Relaxed structures from a DFT study of HCl adsorbed on bare β-Ga2O3(010)

They can include metastable forms and reference structures, such as a clean host or a free molecule. Learned potentials proposed many of the starting structures, and made any amorphous part.

A slab (ClGa48HO72), relaxed in r2SCAN+rVV10 with the first 40 atoms held:
122
Lattice="11.595 0 0 -2.9132 11.8541 0 0 0 25" pbc="T T F"
O 1.456 0.069 5.014
O 7.253 0.069 5.014
O 1.499 3.641 5.036
O 7.296 3.641 5.036
O 4.134 3.983 5
O 9.931 3.983 5
O -1.263 7.878 5.001
O 4.535 7.878 5.001
O 1.372 8.219 5.035
O 7.17 8.219 5.035
O 1.415 11.791 5.014
O 7.213 11.791 5.014
Ga 1.415 1.8 5.404
Ga 7.213 1.8 5.404
Ga -0.049 4.481 5.366
Ga 5.748 4.481 5.366
Ga 2.92 7.38 5.366
Ga 8.718 7.38 5.366
Ga 1.456 10.06 5.404
Ga 7.253 10.06 5.404
Ga 4.34 0.983 6.488
Ga 10.137 0.983 6.488
Ga 3.006 4.064 6.47
Ga 8.803 4.064 6.47
Ga -0.135 7.796 6.471
Ga 5.663 7.796 6.471
Ga -1.469 10.877 6.488
Ga 4.329 10.877 6.488
O 0.099 5.854 6.574
O 5.896 5.854 6.574
O 2.772 6.006 6.574
O 8.57 6.006 6.574
O 0.068 2.008 6.723
O 5.866 2.008 6.723
O 2.818 2.07 6.684
O 8.616 2.07 6.684
O 0.053 9.79 6.684
O 5.85 9.79 6.684
O 2.803 9.852 6.723
O 8.6 9.852 6.723
O 1.493 0.011 8.081
O 4.298 0.002 8.079
O 7.289 0.012 8.087
O 10.086 0.006 8.074
O 1.561 3.883 8.143
O 7.348 3.885 8.13
O 4.166 4.073 8.095
O 9.97 4.072 8.085
O -1.314 7.775 8.065
O 4.499 7.791 8.06
O 1.309 7.967 8.114
O 7.124 7.974 8.139
Ga 1.341 1.926 8.23
Ga 7.121 1.914 8.242
Ga 0.008 4.913 8.197
Ga 5.783 4.924 8.204
Ga 2.876 6.943 8.185
Ga 8.67 6.913 8.208
Ga 1.544 9.944 8.239
Ga 7.343 9.948 8.245
Ga 4.338 1.007 9.587
Ga 10.145 1.016 9.567
O 2.785 2.053 9.65
Ga 3.011 4.048 9.647
Ga 8.76 4.016 9.565
Ga -0.121 7.825 9.553
Ga 5.688 7.843 9.559
O 0.105 9.796 9.631
Ga -1.443 10.829 9.576
Ga 4.35 10.851 9.597
O 0.17 1.876 9.747
O 5.937 1.891 9.736
O 8.578 2.072 9.673
O -0.01 5.9 9.728
O 2.812 5.946 9.695
O 5.823 5.924 9.722
O 8.657 5.913 9.743
O 5.917 9.842 9.665
O 2.747 9.977 9.714
O 8.506 10.046 9.741
O 4.43 7.971 11.046
O 7.266 3.884 11.128
O -1.385 7.973 11.067
O 1.357 8.011 11.078
O 7.159 8.038 11.091
O 4.264 0.034 11.168
O 10.075 0.227 11.246
Ga 1.484 1.823 11.236
O 1.501 3.848 11.171
O 10.082 3.763 11.224
O 4.181 3.947 11.206
O -1.348 11.748 11.193
O 4.467 11.815 11.201
Ga 7.079 1.89 11.339
Ga -0.015 4.929 11.326
Ga 5.695 4.971 11.345
Ga 2.903 6.942 11.277
Ga 8.673 6.97 11.311
Ga 1.577 9.976 11.31
Ga 7.335 10.069 11.339
Ga 10.121 1.803 12.208
Ga 4.389 1.369 12.428
Ga -0.025 7.732 12.385
Ga 5.756 7.767 12.382
Ga -1.491 10.379 12.408
Ga 4.303 10.476 12.443
Ga 8.599 4.207 12.454
O 2.813 2.121 12.607
Ga 2.752 4.165 12.654
O 2.954 5.962 12.741
O 5.849 9.619 12.732
O 0.226 1.819 12.794
O 5.993 1.868 12.827
O 8.727 5.928 12.782
O -0.007 6.008 12.764
O 5.888 6.045 12.785
O 0.064 9.565 12.759
O 2.699 9.934 12.785
O 8.484 9.911 12.776
O 8.569 2.388 12.875
H 0.56 2.445 13.489
Cl 1.635 3.861 14.586

A slab (ClGa48HO72), relaxed in r2SCAN+rVV10 with the first 40 atoms held:
122
Lattice="11.595 0 0 -2.9132 11.8541 0 0 0 25" pbc="T T F"
O 1.456 0.069 5.014
O 7.253 0.069 5.014
O 1.499 3.641 5.036
O 7.296 3.641 5.036
O 4.134 3.983 5
O 9.931 3.983 5
O -1.263 7.878 5.001
O 4.535 7.878 5.001
O 1.372 8.219 5.035
O 7.17 8.219 5.035
O 1.415 11.791 5.014
O 7.213 11.791 5.014
Ga 1.415 1.8 5.404
Ga 7.213 1.8 5.404
Ga -0.049 4.481 5.366
Ga 5.748 4.481 5.366
Ga 2.92 7.38 5.366
Ga 8.718 7.38 5.366
Ga 1.456 10.06 5.404
Ga 7.253 10.06 5.404
Ga 4.34 0.983 6.488
Ga 10.137 0.983 6.488
Ga 3.006 4.064 6.47
Ga 8.803 4.064 6.47
Ga -0.135 7.796 6.471
Ga 5.663 7.796 6.471
Ga -1.469 10.877 6.488
Ga 4.329 10.877 6.488
O 0.099 5.854 6.574
O 5.896 5.854 6.574
O 2.772 6.006 6.574
O 8.57 6.006 6.574
O 0.068 2.008 6.723
O 5.866 2.008 6.723
O 2.818 2.07 6.684
O 8.616 2.07 6.684
O 0.053 9.79 6.684
O 5.85 9.79 6.684
O 2.803 9.852 6.723
O 8.6 9.852 6.723
O 4.19 4.07 8.049
O 1.483 0.012 8.084
O 4.292 0 8.087
O 10.078 0.04 8.127
O 1.554 3.875 8.144
O 7.381 3.877 8.122
O 9.999 4.074 8.06
O -1.304 7.779 8.055
O 4.489 7.766 8.055
O 1.336 7.977 8.145
O 7.115 7.984 8.11
O 4.372 11.845 8.105
Ga 7.138 1.896 8.194
Ga 0.018 4.94 8.204
Ga 5.815 4.903 8.181
Ga 2.875 6.912 8.207
Ga 8.664 6.947 8.185
Ga 7.334 9.977 8.248
Ga 1.304 1.91 8.261
Ga 1.554 9.954 8.267
Ga 3.03 3.983 9.55
Ga 8.826 4.047 9.546
Ga 5.69 7.82 9.531
Ga -0.115 7.87 9.539
Ga 4.28 0.991 9.605
O 5.875 1.926 9.636
O 0.097 9.809 9.62
O 5.907 9.796 9.639
Ga -1.442 10.848 9.589
Ga 4.37 10.829 9.638
Ga 10.101 1.003 9.694
O 2.761 2.057 9.654
O 8.543 2.07 9.696
O 2.826 5.879 9.713
O 5.866 5.896 9.695
O 0.066 5.953 9.721
O 8.666 5.952 9.709
O 8.523 10.023 9.74
O 0.12 1.861 9.764
O 2.734 10.028 9.771
O 4.43 7.853 11.014
Ga 7.039 1.896 11.105
O 4.286 3.878 11.096
O 10.065 3.97 11.075
O -1.33 7.996 11.076
O 7.182 7.989 11.057
O 7.385 0.01 11.191
O 1.485 3.795 11.199
O 7.35 3.862 11.155
O 1.459 8.049 11.168
O -1.311 11.8 11.208
O 4.307 0.124 11.262
O 10.007 0.068 11.301
Ga 0.019 4.965 11.316
Ga 5.796 4.951 11.305
Ga 2.91 6.87 11.307
Ga 8.728 6.987 11.279
Ga 7.366 9.969 11.341
Ga 1.186 1.84 11.39
Ga 1.749 10.028 11.455
Ga 5.754 7.722 12.34
Ga 2.926 4.096 12.423
Ga 8.774 4.289 12.377
Ga 0.028 7.761 12.386
Ga -1.42 10.41 12.404
Ga 4.465 1.512 12.458
O 5.883 9.533 12.625
O 6.147 1.955 12.748
Ga 4.506 10.733 12.68
Ga 10.112 1.1 12.837
O 2.889 5.831 12.783
O 0.017 6.029 12.776
O 5.823 5.996 12.772
O 8.695 5.999 12.786
O 0.145 9.605 12.772
O 8.555 9.925 12.778
O 0.108 1.836 12.88
O 2.907 2.289 12.875
O 2.882 10.091 12.893
O 8.838 2.579 13.134
H 8.006 2.298 13.56
Cl 8.74 0.011 14.342

A slab (ClGa48HO72), relaxed in r2SCAN+rVV10 with the first 40 atoms held:
122
Lattice="11.595 0 0 -2.9132 11.8541 0 0 0 25" pbc="T T F"
O 1.456 0.069 5.014
O 7.253 0.069 5.014
O 1.499 3.641 5.036
O 7.296 3.641 5.036
O 4.134 3.983 5
O 9.931 3.983 5
O -1.263 7.878 5.001
O 4.535 7.878 5.001
O 1.372 8.219 5.035
O 7.17 8.219 5.035
O 1.415 11.791 5.014
O 7.213 11.791 5.014
Ga 1.415 1.8 5.404
Ga 7.213 1.8 5.404
Ga -0.049 4.481 5.366
Ga 5.748 4.481 5.366
Ga 2.92 7.38 5.366
Ga 8.718 7.38 5.366
Ga 1.456 10.06 5.404
Ga 7.253 10.06 5.404
Ga 4.34 0.983 6.488
Ga 10.137 0.983 6.488
Ga 3.006 4.064 6.47
Ga 8.803 4.064 6.47
Ga -0.135 7.796 6.471
Ga 5.663 7.796 6.471
Ga -1.469 10.877 6.488
Ga 4.329 10.877 6.488
O 0.099 5.854 6.574
O 5.896 5.854 6.574
O 2.772 6.006 6.574
O 8.57 6.006 6.574
O 0.068 2.008 6.723
O 5.866 2.008 6.723
O 2.818 2.07 6.684
O 8.616 2.07 6.684
O 0.053 9.79 6.684
O 5.85 9.79 6.684
O 2.803 9.852 6.723
O 8.6 9.852 6.723
O 9.974 4.064 8.046
O -1.327 7.782 8.043
O 4.296 0.02 8.117
O 7.281 0.019 8.061
O 1.568 3.88 8.113
O 4.19 4.1 8.057
O 4.488 7.786 8.065
O 1.297 7.981 8.103
O 7.128 7.987 8.142
O -1.421 11.833 8.116
O 7.181 11.85 8.09
O 7.325 3.877 8.159
Ga 0.005 4.895 8.177
Ga 5.796 4.963 8.216
Ga 8.663 6.919 8.197
Ga 2.859 6.954 8.184
Ga 1.522 9.966 8.216
Ga 1.336 1.889 8.251
Ga 7.109 1.913 8.271
Ga 7.352 9.959 8.268
Ga 2.992 4.043 9.535
Ga 8.801 3.966 9.54
Ga -0.137 7.799 9.514
Ga 5.688 7.891 9.54
Ga 4.315 10.865 9.545
Ga 10.121 0.983 9.617
O 8.583 2.028 9.638
O 2.771 2.07 9.648
O 5.85 9.797 9.614
Ga 4.297 1.008 9.672
O 0.136 1.857 9.738
O 0.032 5.902 9.683
O 8.595 5.877 9.688
O 2.882 5.982 9.714
O 5.826 5.999 9.739
O 0.086 9.795 9.65
O 2.717 9.955 9.721
Ga -1.449 10.877 9.681
O 5.955 1.778 9.791
O 8.533 10.016 9.778
O 4.25 3.984 11.017
O -1.388 7.859 11.006
O 7.235 3.782 11.149
O 1.491 3.909 11.066
O 10.021 3.914 11.079
O 1.369 7.965 11.058
O 10.017 0.02 11.245
O 7.252 8.03 11.153
O 4.42 8.128 11.231
Ga 1.419 9.946 11.194
O 4.389 11.643 11.241
O 4.224 0.003 11.257
Ga 1.296 1.926 11.342
Ga -0.044 4.944 11.298
Ga 5.784 4.938 11.298
Ga 8.711 6.836 11.283
Ga 2.913 6.944 11.314
O -1.341 11.85 11.266
Ga 6.958 1.774 11.46
Ga 7.612 9.994 11.483
Ga 4.449 10.046 12.136
Ga 2.925 4.166 12.341
Ga -0.074 7.711 12.335
Ga 10.118 1.408 12.438
Ga 8.655 4.072 12.378
Ga 5.922 7.689 12.454
O 0.104 9.522 12.637
Ga 4.168 1.192 12.711
O 2.777 2.364 12.653
O 2.742 9.75 12.733
O 0.112 1.996 12.782
O 8.544 2.224 12.751
O 8.62 5.81 12.767
O 2.886 5.892 12.773
O -0.026 5.994 12.77
O 5.774 5.971 12.782
Ga -1.272 10.749 12.767
O 5.812 1.795 12.885
O 5.99 9.506 12.888
O 8.723 10.02 12.926
H 2.395 10.165 13.531
Cl 0.063 11.847 14.363

A slab (ClGa48HO72), relaxed in r2SCAN+rVV10 with the first 40 atoms held:
122
Lattice="11.595 0 0 -2.9132 11.8541 0 0 0 25" pbc="T T F"
O 1.456 0.069 5.014
O 7.253 0.069 5.014
O 1.499 3.641 5.036
O 7.296 3.641 5.036
O 4.134 3.983 5
O 9.931 3.983 5
O -1.263 7.878 5.001
O 4.535 7.878 5.001
O 1.372 8.219 5.035
O 7.17 8.219 5.035
O 1.415 11.791 5.014
O 7.213 11.791 5.014
Ga 1.415 1.8 5.404
Ga 7.213 1.8 5.404
Ga -0.049 4.481 5.366
Ga 5.748 4.481 5.366
Ga 2.92 7.38 5.366
Ga 8.718 7.38 5.366
Ga 1.456 10.06 5.404
Ga 7.253 10.06 5.404
Ga 4.34 0.983 6.488
Ga 10.137 0.983 6.488
Ga 3.006 4.064 6.47
Ga 8.803 4.064 6.47
Ga -0.135 7.796 6.471
Ga 5.663 7.796 6.471
Ga -1.469 10.877 6.488
Ga 4.329 10.877 6.488
O 0.099 5.854 6.574
O 5.896 5.854 6.574
O 2.772 6.006 6.574
O 8.57 6.006 6.574
O 0.068 2.008 6.723
O 5.866 2.008 6.723
O 2.818 2.07 6.684
O 8.616 2.07 6.684
O 0.053 9.79 6.684
O 5.85 9.79 6.684
O 2.803 9.852 6.723
O 8.6 9.852 6.723
O 4.479 7.791 8.049
O 4.296 0.015 8.105
O 7.29 0.005 8.087
O 1.554 3.876 8.11
O 7.333 3.883 8.144
O 4.18 4.094 8.055
O 9.972 4.082 8.054
O -1.33 7.786 8.061
O 1.288 7.983 8.122
O 7.115 7.985 8.144
O -1.41 11.819 8.127
O 7.185 11.848 8.083
Ga 1.335 1.882 8.247
Ga 0.005 4.913 8.185
Ga 5.793 4.947 8.207
Ga 8.651 6.92 8.204
Ga 2.854 6.957 8.181
Ga 1.53 9.964 8.194
Ga 7.114 1.906 8.267
Ga 7.365 9.95 8.261
Ga 2.978 4.039 9.531
Ga 8.784 3.989 9.538
Ga -0.157 7.813 9.547
Ga 5.64 7.876 9.55
Ga 4.298 1.03 9.638
Ga 10.111 1.011 9.588
O 2.762 2.064 9.639
O 8.572 2.051 9.619
O 2.793 9.934 9.636
Ga 4.389 10.869 9.605
O 0.146 1.837 9.74
O 0.003 5.908 9.708
O 8.603 5.907 9.721
O 2.803 5.964 9.695
O 5.843 5.98 9.713
O 0.125 9.79 9.696
O 5.908 9.804 9.655
Ga -1.432 10.856 9.694
O 5.934 1.832 9.771
O 8.548 9.999 9.764
O 4.239 4.006 11.013
O 1.486 3.87 11.056
O 9.999 3.864 11.076
O -1.396 7.889 11.075
O 4.383 7.981 11.096
Ga 1.63 9.963 11.107
O 9.98 0.06 11.208
O 7.209 3.81 11.168
O 1.32 7.997 11.155
O 7.183 8.063 11.196
O 1.284 11.85 11.191
Ga 1.302 1.891 11.341
Ga -0.059 4.873 11.279
Ga 5.759 4.989 11.306
Ga 2.873 6.909 11.305
Ga 8.65 6.895 11.316
O 4.363 11.737 11.261
O -1.337 11.792 11.3
Ga 7.48 10.02 11.39
Ga 6.919 1.832 11.455
Ga 2.915 4.138 12.339
Ga 10.089 1.45 12.403
Ga 8.64 4.098 12.386
Ga -0.105 7.57 12.377
Ga 5.743 7.764 12.422
Ga 4.205 10.349 12.457
O 2.786 2.327 12.624
Ga 4.162 1.127 12.68
O 2.523 9.906 12.749
O 0.114 1.935 12.778
O 8.524 2.255 12.772
O 8.652 5.831 12.775
O -0.026 5.861 12.786
O 2.846 5.863 12.772
O 5.78 6.029 12.782
Ga -1.444 10.76 12.835
O 5.786 1.769 12.893
O 5.765 9.572 12.87
O 8.561 10.023 12.879
O -0.169 9.28 13.134
H 0.662 9.559 13.563
Cl -0.07 11.849 14.34

A slab (ClGa48HO72), relaxed in r2SCAN+rVV10 with the first 40 atoms held:
122
Lattice="11.595 0 0 -2.9132 11.8541 0 0 0 25" pbc="T T F"
O 1.456 0.069 5.014
O 7.253 0.069 5.014
O 1.499 3.641 5.036
O 7.296 3.641 5.036
O 4.134 3.983 5
O 9.931 3.983 5
O -1.263 7.878 5.001
O 4.535 7.878 5.001
O 1.372 8.219 5.035
O 7.17 8.219 5.035
O 1.415 11.791 5.014
O 7.213 11.791 5.014
Ga 1.415 1.8 5.404
Ga 7.213 1.8 5.404
Ga -0.049 4.481 5.366
Ga 5.748 4.481 5.366
Ga 2.92 7.38 5.366
Ga 8.718 7.38 5.366
Ga 1.456 10.06 5.404
Ga 7.253 10.06 5.404
Ga 4.34 0.983 6.488
Ga 10.137 0.983 6.488
Ga 3.006 4.064 6.47
Ga 8.803 4.064 6.47
Ga -0.135 7.796 6.471
Ga 5.663 7.796 6.471
Ga -1.469 10.877 6.488
Ga 4.329 10.877 6.488
O 0.099 5.854 6.574
O 5.896 5.854 6.574
O 2.772 6.006 6.574
O 8.57 6.006 6.574
O 0.068 2.008 6.723
O 5.866 2.008 6.723
O 2.818 2.07 6.684
O 8.616 2.07 6.684
O 0.053 9.79 6.684
O 5.85 9.79 6.684
O 2.803 9.852 6.723
O 8.6 9.852 6.723
O 1.486 0.003 8.079
O 7.293 0 8.074
O 1.562 3.893 8.114
O 7.342 3.886 8.139
O 4.186 4.085 8.065
O 9.967 4.069 8.059
O -1.294 7.787 8.096
O 4.496 7.788 8.085
O 1.311 7.977 8.143
O 7.119 7.974 8.129
O 1.379 11.848 8.08
O 7.177 11.848 8.086
Ga 1.327 1.916 8.239
Ga 7.124 1.912 8.245
Ga -0.005 4.917 8.185
Ga 5.796 4.946 8.208
Ga 2.864 6.947 8.197
Ga 8.683 6.936 8.204
Ga 1.53 9.934 8.229
Ga 7.345 9.946 8.242
Ga 4.316 1.03 9.575
Ga 10.117 1.008 9.598
O 2.768 2.063 9.63
Ga 2.993 4.034 9.553
Ga 8.78 4.017 9.558
Ga -0.139 7.812 9.647
Ga 5.706 7.844 9.565
O 0.087 9.807 9.65
Ga 4.322 10.843 9.567
Ga -1.467 10.852 9.586
O 5.961 1.815 9.741
O 0.125 1.883 9.714
O 8.55 2.018 9.665
O 0.06 5.913 9.695
O 5.81 5.947 9.743
O 8.645 5.936 9.722
O 2.883 5.96 9.728
O 5.888 9.788 9.672
O 2.701 9.984 9.746
O 8.53 9.968 9.735
O 10.038 3.889 11.046
O 1.515 3.849 11.077
O 7.309 3.822 11.09
O 4.258 3.886 11.067
O 7.202 7.976 11.128
O 10 0.044 11.202
O 4.221 0.113 11.193
O -1.308 7.915 11.207
O 1.371 8.011 11.171
O 4.387 8.097 11.224
Ga 1.389 10.037 11.235
O 4.393 11.633 11.246
O -1.392 11.826 11.168
Ga 7.133 1.791 11.339
Ga 1.297 1.883 11.31
Ga -0.029 4.917 11.277
Ga 5.795 4.89 11.311
Ga 2.888 6.931 11.326
Ga 8.774 6.889 11.345
Ga 7.39 9.969 11.34
Ga 4.349 10.058 12.208
Ga 10.166 1.384 12.444
Ga 4.364 1.483 12.405
Ga 2.898 4.128 12.384
Ga 8.712 4.093 12.381
Ga -1.515 10.491 12.428
Ga 5.869 7.652 12.453
O 0.061 9.74 12.607
O 8.619 2.241 12.731
O -0.087 5.898 12.74
Ga 0.122 7.694 12.654
O 0.175 1.926 12.784
O 5.985 1.949 12.775
O 2.809 2.295 12.758
O 8.573 5.814 12.784
O 2.873 5.852 12.763
O 5.734 5.932 12.782
O 2.648 10.041 12.792
O 8.477 9.992 12.827
O 5.899 9.471 12.876
H 2.313 9.416 13.487
Cl 1.239 7.997 14.587

A slab (ClGa48HO72), relaxed in r2SCAN+rVV10 with the first 40 atoms held:
122
Lattice="11.595 0 0 -2.9132 11.8541 0 0 0 25" pbc="T T F"
O 1.456 0.069 5.014
O 7.253 0.069 5.014
O 1.499 3.641 5.036
O 7.296 3.641 5.036
O 4.134 3.983 5
O 9.931 3.983 5
O -1.263 7.878 5.001
O 4.535 7.878 5.001
O 1.372 8.219 5.035
O 7.17 8.219 5.035
O 1.415 11.791 5.014
O 7.213 11.791 5.014
Ga 1.415 1.8 5.404
Ga 7.213 1.8 5.404
Ga -0.049 4.481 5.366
Ga 5.748 4.481 5.366
Ga 2.92 7.38 5.366
Ga 8.718 7.38 5.366
Ga 1.456 10.06 5.404
Ga 7.253 10.06 5.404
Ga 4.34 0.983 6.488
Ga 10.137 0.983 6.488
Ga 3.006 4.064 6.47
Ga 8.803 4.064 6.47
Ga -0.135 7.796 6.471
Ga 5.663 7.796 6.471
Ga -1.469 10.877 6.488
Ga 4.329 10.877 6.488
O 0.099 5.854 6.574
O 5.896 5.854 6.574
O 2.772 6.006 6.574
O 8.57 6.006 6.574
O 0.068 2.008 6.723
O 5.866 2.008 6.723
O 2.818 2.07 6.684
O 8.616 2.07 6.684
O 0.053 9.79 6.684
O 5.85 9.79 6.684
O 2.803 9.852 6.723
O 8.6 9.852 6.723
O 1.489 0.006 8.087
O 4.296 0.006 8.088
O 7.287 0.005 8.088
O 10.089 0.014 8.096
O 7.351 3.883 8.133
O 4.161 4.088 8.098
O 9.977 4.08 8.063
O -1.321 7.774 8.058
O 4.487 7.787 8.057
O 1.301 7.969 8.111
O 7.106 7.976 8.12
O 1.555 3.888 8.154
Ga 0.007 4.92 8.198
Ga 5.789 4.917 8.203
Ga 2.866 6.942 8.172
Ga 8.654 6.931 8.193
Ga 1.534 9.95 8.232
Ga 7.337 9.957 8.239
Ga 1.335 1.921 8.253
Ga 7.119 1.913 8.251
Ga -0.139 7.821 9.54
Ga 5.68 7.831 9.545
Ga 4.313 1.029 9.594
Ga 10.128 1.033 9.605
Ga 2.993 4.034 9.643
Ga 8.8 4.028 9.555
O 0.089 9.786 9.641
Ga -1.46 10.83 9.585
Ga 4.342 10.825 9.583
O 5.928 1.889 9.742
O 2.774 2.075 9.65
O 8.565 2.072 9.677
O 0.037 5.914 9.728
O 5.828 5.927 9.72
O 8.61 5.927 9.709
O 2.818 5.95 9.693
O 5.904 9.8 9.658
O 2.741 9.938 9.703
O 8.519 9.975 9.726
O 0.149 1.891 9.751
O 10.057 3.952 11.094
O -1.411 7.903 11.066
O 1.317 8.018 11.091
O 4.413 7.959 11.059
O 7.146 8.001 11.121
O 4.243 0.012 11.155
O 10.018 0.079 11.211
O 7.277 3.865 11.159
O 4.215 4.021 11.185
Ga 2.874 6.998 11.205
O -1.386 11.758 11.19
O 4.437 11.776 11.186
Ga 1.334 1.852 11.35
Ga 7.098 1.862 11.333
O 1.562 3.878 11.254
Ga 0.018 4.921 11.323
Ga 5.776 4.98 11.343
Ga 8.649 6.898 11.309
Ga 1.547 9.98 11.28
Ga 7.343 10.002 11.313
Ga 10.158 1.431 12.444
Ga 8.7 4.124 12.407
Ga -0.099 7.775 12.381
Ga 5.743 7.774 12.407
Ga -1.532 10.45 12.445
Ga 4.268 10.447 12.428
Ga 4.385 1.284 12.477
O 2.807 2.057 12.581
Ga 3.022 4.006 12.658
O 2.694 5.961 12.712
O 6 1.788 12.819
O 0.17 1.931 12.808
O 8.614 2.285 12.754
O 8.702 5.862 12.791
O 0.135 6.043 12.793
O 5.73 6.051 12.8
O 0.008 9.586 12.768
O 5.818 9.604 12.756
O 2.664 9.889 12.763
O 8.459 9.905 12.791
H 1.726 6.025 12.979
Cl 3.682 3.939 14.718
